Relaxed crystal structures

LiC6 (P6/mmm), relaxed in r2SCAN:
{"group": "P6/mmm", "cell": {"a": 4.306, "c": 3.681}, "sites": [["Li", "1a", 0, 0, 0], ["C", "6k", 0.3336, 0, 0.5]]}

CsC6 (P6/mmm), relaxed in r2SCAN:
{"group": "P6/mmm", "cell": {"a": 4.301, "c": 5.944}, "sites": [["Cs", "1a", 0, 0, 0], ["C", "6k", 0.3332, 0, 0.5]]}

NaC6 (P6/mmm), relaxed in r2SCAN:
{"group": "P6/mmm", "cell": {"a": 4.31, "c": 4.515}, "sites": [["Na", "1a", 0, 0, 0], ["C", "6k", 0.3336, 0, 0.5]]}

RbC6 (P6/mmm), relaxed in r2SCAN:
{"group": "P6/mmm", "cell": {"a": 7.461, "c": 11.331}, "sites": [["Rb", "1a", 0, 0, 0], ["Rb", "3f", 0.5, 0, 0], ["Rb", "2d", "1/3", "2/3", 0.5], ["C", "12o", 0.1109, 0.2218, 0.2507], ["C", "12o", 0.2222, 0.4444, 0.2506], ["C", "12o", 0.4445, 0.889, 0.254]]}

Rb2C9 (P6/mmm), relaxed in r2SCAN:
{"group": "P6/mmm", "cell": {"a": 7.493, "c": 5.734}, "sites": [["Rb", "1a", 0, 0, 0], ["Rb", "3f", 0.5, 0, 0], ["C", "6m", 0.1111, 0.2222, 0.5], ["C", "6m", 0.2224, 0.4448, 0.5], ["C", "6m", 0.4445, 0.889, 0.5]]}

CsNa3C24 (P-6m2), relaxed in r2SCAN:
{"group": "P-6m2", "cell": {"a": 8.545, "c": 6.197}, "sites": [["Cs", "1a", 0, 0, 0], ["Na", "3j", 0.4857, 0.5143, 0], ["C", "6m", 0.1669, 0, 0.5], ["C", "6m", 0.3335, 0, 0.5], ["C", "6m", 0.1668, 0.5004, 0.5], ["C", "6m", 0.8332, 0.4996, 0.5]]}

K3NaC24 (Pmm2), relaxed in r2SCAN:
{"group": "Pmm2", "cell": {"a": 4.303, "b": 10.308, "c": 7.45}, "sites": [["K", "1a", 0, 0, 0], ["Na", "1c", 0.5, 0, 0.4999], ["K", "1b", 0, 0.5, 0.3348], ["K", "1d", 0.5, 0.5, 0.8256], ["C", "4i", 0.3335, 0.2475, -0.0008], ["C", "4i", 0.1665, 0.2461, 0.1658], ["C", "4i", 0.3331, 0.2392, 0.3323], ["C", "4i", 0.1665, 0.2386, 0.4992], ["C", "4i", 0.3332, 0.2391, 0.666], ["C", "4i", 0.1665, 0.2459, 0.8325]]}

CsC6 (P63/mmc), relaxed in r2SCAN:
{"group": "P6_3/mmc", "cell": {"a": 4.301, "c": 11.864}, "sites": [["Cs", "2c", "1/3", "2/3", 0.25], ["C", "12i", 0.3334, 0, 0]]}

CsC6 (R-3m), relaxed in r2SCAN:
{"group": "R-3m", "cell": {"a": 4.951, "c": 68.86}, "sites": [["Cs", "6c", 0, 0, 0.0439], ["Cs", "6c", 0, 0, 0.1317], ["C", "18h", 0.1665, 0.8335, 0], ["C", "6c", 0, 0, 0.3333], ["C", "18h", 0.1665, 0.8335, 0.0877], ["C", "18h", 0.8335, 0.1665, 0.0877], ["C", "6c", 0, 0, 0.4209], ["C", "6c", 0, 0, 0.2457]]}
